Relaxed structures: ZnTe/MgS on CdS0.965Se0.035(001)

Each layer is strained to the substrate's lattice, and an alloy is one quasirandom cell.

Bulk ZnTe, strained in its (001) plane (ZnTe), relaxed in r2SCAN+rVV10:
{"group": "I-4m2", "cell": {"a": 4.152, "c": 6.319}, "sites": [["Te", "2d", 0, 0.5, 0.75], ["Zn", "2a", 0, 0, 0]]}

A superlattice of the two layers (6 Mg, 6 S, 6 Te and 6 Zn atoms), relaxed in r2SCAN:
24
Lattice="4.1521 0 0 0 4.1521 0 0 0 34.9341" pbc="T T T"
Zn 0 0 0.773
Te 2.076 0 2.353
Zn 2.076 2.076 3.931
Te 0 2.076 5.513
Zn 0 0 7.096
Te 2.076 0 8.678
Zn 2.076 2.076 10.261
Te 0 2.076 11.842
Zn 0 0 13.425
Te 2.076 0 15.005
Zn 2.076 2.076 16.587
Te 0 2.076 18.165
Mg 0 0 19.939
S 2.076 0 21.272
Mg 2.076 2.076 22.597
S 0 2.076 23.915
Mg 0 0 25.237
S 2.076 0 26.557
Mg 2.076 2.076 27.88
S 0 2.076 29.2
Mg 0 0 30.524
S 2.076 0 31.844
Mg 2.076 2.076 33.166
S 0 2.076 34.483
